Relaxed structures: Fm-3m LiI(100) on R3c Ag3AsS3(11-20)

6 cells of LiI(100) on 2 of Ag3AsS3(11-20), with [01-1] along [1-102]; the film is strained by +3.6% and −1.3% in the plane and −0.4% along its normal. The learned potential PET-MAD placed the film on the substrate, for up to three pairs of terminations. DFT then relaxed up to 6 Å on each side of the interface, with the rest of the substrate held and the rest of the film rigid, and the same atoms of each slab alone.

The interface (60 Ag, 20 As, 42 I, 42 Li and 60 S atoms), relaxed in r2SCAN+rVV10:
224
Lattice="-3.0532 7.9772 0 -10.649 -7.9772 0 0 0 60.48" pbc="T T F"
S -9.632 -3.913 7.1
S -5.834 4.064 7.1
S -7.887 0.233 7.579
S -1.036 0.233 7.579
Ag -11.705 -5.183 7.674
Ag -7.907 2.795 7.674
Ag -11.347 -2.427 7.867
Ag -4.496 -2.428 7.867
Ag -9.972 -0.137 8.819
Ag -3.12 -0.137 8.819
As -8.455 -3.236 8.92
As -4.657 4.741 8.92
S -7.059 -5.064 9.019
S -3.261 2.913 9.019
As -10.354 -7.172 9.284
As -6.556 0.805 9.284
S -12.098 -1.048 9.642
S -5.246 -1.048 9.642
Ag -12.03 -4.182 10.41
Ag -8.232 3.795 10.41
S -9.627 -3.768 10.854
S -5.829 4.209 10.854
S -8.017 0.377 11
S -1.166 0.376 11
Ag -10.583 1.812 11.181
Ag -3.732 1.812 11.181
Ag -10.289 -1.586 11.78
Ag -3.438 -1.586 11.78
Ag -7.114 -1.595 12.183
Ag -3.317 6.383 12.183
Ag -10.774 -6.376 12.796
Ag -6.976 1.601 12.796
S -6.183 -3.733 12.851
S -2.385 4.244 12.851
S -11.332 0.349 12.977
S -4.481 0.349 12.977
Ag -8.465 -4.213 13.571
Ag -4.668 3.764 13.571
S -8.541 -0.98 14.509
S -1.69 -0.98 14.509
As -11.754 -3.103 14.636
As -4.903 -3.103 14.636
As -9.855 0.886 14.636
As -3.004 0.886 14.636
S -10.44 -4.968 14.762
S -6.642 3.009 14.762
Ag -13.418 -0.225 15.7
Ag -6.566 -0.224 15.7
S -6.38 -3.639 16.294
S -2.582 4.338 16.294
S -11.135 0.255 16.42
S -4.284 0.255 16.42
Ag -8.875 -2.387 16.476
Ag -5.077 5.59 16.476
Ag -9.013 -5.583 17.088
Ag -5.216 2.394 17.088
Ag -8.641 2.394 17.54
Ag -1.79 2.394 17.54
Ag -12.301 -2.387 18.153
Ag -5.449 -2.387 18.153
S -7.709 0.255 18.208
S -0.858 0.255 18.208
S -9.806 -3.639 18.334
S -6.008 4.338 18.334
Ag -9.992 -0.225 18.928
Ag -3.141 -0.225 18.928
S -7.015 -4.968 19.866
S -3.217 3.009 19.866
As -10.227 -7.091 19.993
As -8.328 -3.103 19.993
As -6.429 0.886 19.993
As -4.53 4.875 19.993
S -11.967 -0.98 20.119
S -5.116 -0.98 20.119
Ag -11.891 -4.213 21.057
Ag -8.093 3.764 21.057
S -7.907 0.349 21.651
S -1.056 0.349 21.651
S -9.608 -3.733 21.777
Ag -10.402 1.601 21.833
Ag -3.55 1.601 21.833
S -5.81 4.244 21.777
Ag -10.54 -1.595 22.445
Ag -3.689 -1.595 22.445
Ag -7.114 -1.595 22.897
Ag -3.317 6.383 22.897
Ag -10.774 -6.376 23.51
Ag -6.976 1.601 23.51
S -6.183 -3.733 23.565
S -2.385 4.244 23.565
S -11.332 0.349 23.691
S -4.481 0.349 23.691
Ag -8.465 -4.213 24.285
Ag -4.668 3.764 24.285
S -8.541 -0.98 25.223
S -1.69 -0.98 25.223
As -11.754 -3.103 25.35
As -4.903 -3.103 25.35
As -9.855 0.886 25.35
As -3.004 0.886 25.35
S -10.44 -4.968 25.476
S -6.642 3.009 25.476
Ag -13.418 -0.225 26.414
Ag -6.566 -0.224 26.414
S -6.38 -3.639 27.008
S -2.582 4.338 27.008
S -11.135 0.255 27.135
S -4.284 0.255 27.135
Ag -8.875 -2.387 27.19
Ag -5.077 5.59 27.19
Ag -9.045 -5.611 27.778
Ag -5.451 2.33 27.836
Ag -1.704 2.37 28.184
Ag -8.593 2.42 28.352
Ag -12.406 -2.205 28.752
Ag -5.543 -2.313 28.904
S -9.769 -3.66 29.006
S -0.927 0.199 28.976
S -6.091 4.401 29.042
S -7.675 0.25 29.11
Ag -3.308 -0.194 29.541
Ag -10.019 -0.308 29.578
S -3.486 2.794 30.439
S -7.016 -5.167 30.632
As -10.252 -7.104 30.72
As -4.54 4.798 30.678
Ag -11.889 -4.222 30.847
As -8.373 -3.322 30.805
S -12.008 -1.037 30.851
S -5.15 -1.017 30.994
As -6.594 0.765 31.078
Ag -8.008 3.762 31.474
S -9.911 -3.962 32.3
Ag -2.951 -0.886 32.315
Ag -10.024 -1.388 32.428
S -5.901 4.48 32.459
S -0.769 0.319 32.559
Ag -2.615 2.017 32.608
S -7.88 -0.11 32.705
Ag -9.735 1.538 32.709
Li -10.813 -6.162 34.439
Li -5.244 4.828 34.878
I -11.135 1.633 35.129
I -2.636 3.385 35.051
Li -7.536 -0.126 35.166
I -5.098 -1.517 35.359
I -9.43 -2.242 35.542
I -6.793 2.522 35.604
Li -6.976 -3.702 35.754
I -1.089 -0.585 35.767
Li -4.319 1.201 35.829
Li -12.01 -1.056 35.853
I -10.551 -5.449 38.515
I -6.582 -4.06 38.495
Li -9.337 -2.721 38.542
Li -4.992 -1.596 38.477
Li -6.765 2.507 38.509
I -12.066 -1.477 38.605
Li -1.182 -0.182 38.58
I -8.062 -0.055 38.601
I -3.926 1.142 38.567
I -5.458 5.067 38.644
Li -10.727 1.21 38.701
Li -2.559 3.739 38.698
Li -10.561 -5.457 41.542
Li -6.503 -4.127 41.542
I -9.295 -2.797 41.542
Li -12.088 -1.468 41.542
I -5.237 -1.468 41.542
Li -8.029 -0.138 41.542
I -1.178 -0.138 41.542
I -10.822 1.191 41.542
Li -3.971 1.191 41.542
I -6.763 2.521 41.542
I -2.705 3.85 41.542
Li -5.497 5.18 41.542
I -10.561 -5.457 44.515
I -6.503 -4.127 44.515
Li -9.295 -2.797 44.515
I -12.088 -1.468 44.515
Li -5.237 -1.468 44.515
I -8.029 -0.138 44.515
Li -1.178 -0.138 44.515
Li -10.822 1.191 44.515
I -3.971 1.191 44.515
Li -6.763 2.521 44.515
Li -2.705 3.85 44.515
I -5.497 5.18 44.515
Li -10.561 -5.457 47.488
Li -6.503 -4.127 47.488
I -9.295 -2.797 47.488
Li -12.088 -1.468 47.488
I -5.237 -1.468 47.488
Li -8.029 -0.138 47.488
I -1.178 -0.138 47.488
I -10.822 1.191 47.488
Li -3.971 1.191 47.488
I -6.763 2.521 47.488
I -2.705 3.85 47.488
Li -5.497 5.18 47.488
I -10.559 -5.457 50.392
I -6.5 -4.128 50.392
I -12.085 -1.469 50.392
I -8.027 -0.139 50.392
I -3.968 1.19 50.392
I -5.495 5.179 50.392
Li -9.275 -2.795 50.517
Li -5.216 -1.466 50.517
Li -1.158 -0.136 50.517
Li -10.802 1.193 50.517
Li -6.743 2.523 50.517
Li -2.684 3.852 50.517
Li -10.553 -5.457 53.178
Li -6.494 -4.128 53.178
Li -12.079 -1.468 53.178
Li -8.021 -0.139 53.178
Li -3.962 1.191 53.178
Li -5.489 5.179 53.178
I -9.287 -2.801 53.436
I -5.228 -1.472 53.436
I -1.17 -0.142 53.436
I -10.813 1.187 53.436
I -6.755 2.517 53.436
I -2.696 3.846 53.436

The strained slab of Fm-3m LiI(100) alone (42 I and 42 Li atoms), relaxed in r2SCAN+rVV10:
84
Lattice="-3.0532 7.9772 0 -10.649 -7.9772 0 0 0 32" pbc="T T F"
I -9.283 -2.847 7.063
I -5.24 -1.478 7.076
I -1.195 -0.116 7.065
I -10.763 1.133 7.064
I -6.755 2.506 7.079
I -2.739 3.886 7.075
Li -8.126 -0.12 7.34
Li -10.787 -5.338 7.361
Li -6.617 -4.122 7.351
Li -12.24 -1.359 7.354
Li -4.119 1.223 7.353
Li -5.597 5.223 7.351
Li -9.328 -2.8 9.961
Li -5.254 -1.47 9.987
Li -1.209 -0.124 9.991
Li -10.774 1.151 9.966
Li -6.79 2.521 9.986
Li -2.703 3.838 9.998
I -10.551 -5.474 10.13
I -6.491 -4.141 10.129
I -12.075 -1.483 10.132
I -8.021 -0.161 10.127
I -3.97 1.19 10.129
I -5.488 5.185 10.13
Li -10.566 -5.462 13.043
Li -6.508 -4.132 13.043
I -9.3 -2.803 13.043
Li -12.093 -1.473 13.043
I -5.242 -1.473 13.043
Li -8.034 -0.144 13.043
I -1.183 -0.144 13.043
I -10.827 1.186 13.043
Li -3.976 1.186 13.043
I -6.768 2.515 13.043
I -2.71 3.845 13.043
Li -5.502 5.175 13.043
I -10.566 -5.462 16.016
I -6.508 -4.132 16.016
Li -9.3 -2.803 16.016
I -12.093 -1.473 16.016
Li -5.242 -1.473 16.016
I -8.034 -0.144 16.016
Li -1.183 -0.144 16.016
Li -10.827 1.186 16.016
I -3.976 1.186 16.016
Li -6.768 2.515 16.016
Li -2.71 3.845 16.016
I -5.502 5.175 16.016
Li -10.566 -5.462 18.989
Li -6.508 -4.132 18.989
I -9.3 -2.803 18.989
Li -12.093 -1.473 18.989
I -5.242 -1.473 18.989
Li -8.034 -0.144 18.989
I -1.183 -0.144 18.989
I -10.827 1.186 18.989
Li -3.976 1.186 18.989
I -6.768 2.515 18.989
I -2.71 3.845 18.989
Li -5.502 5.175 18.989
I -10.564 -5.462 21.893
I -6.505 -4.133 21.893
I -12.09 -1.474 21.893
I -8.032 -0.144 21.893
I -3.973 1.185 21.893
I -5.5 5.174 21.893
Li -9.28 -2.801 22.018
Li -5.221 -1.471 22.018
Li -1.163 -0.141 22.018
Li -10.806 1.188 22.018
Li -6.748 2.518 22.018
Li -2.689 3.847 22.018
Li -10.558 -5.462 24.679
Li -6.499 -4.133 24.679
Li -12.084 -1.474 24.679
Li -8.026 -0.144 24.679
Li -3.967 1.185 24.679
Li -5.494 5.174 24.679
I -9.292 -2.807 24.937
I -5.233 -1.477 24.937
I -1.175 -0.148 24.937
I -10.818 1.182 24.937
I -6.76 2.512 24.937
I -2.701 3.841 24.937
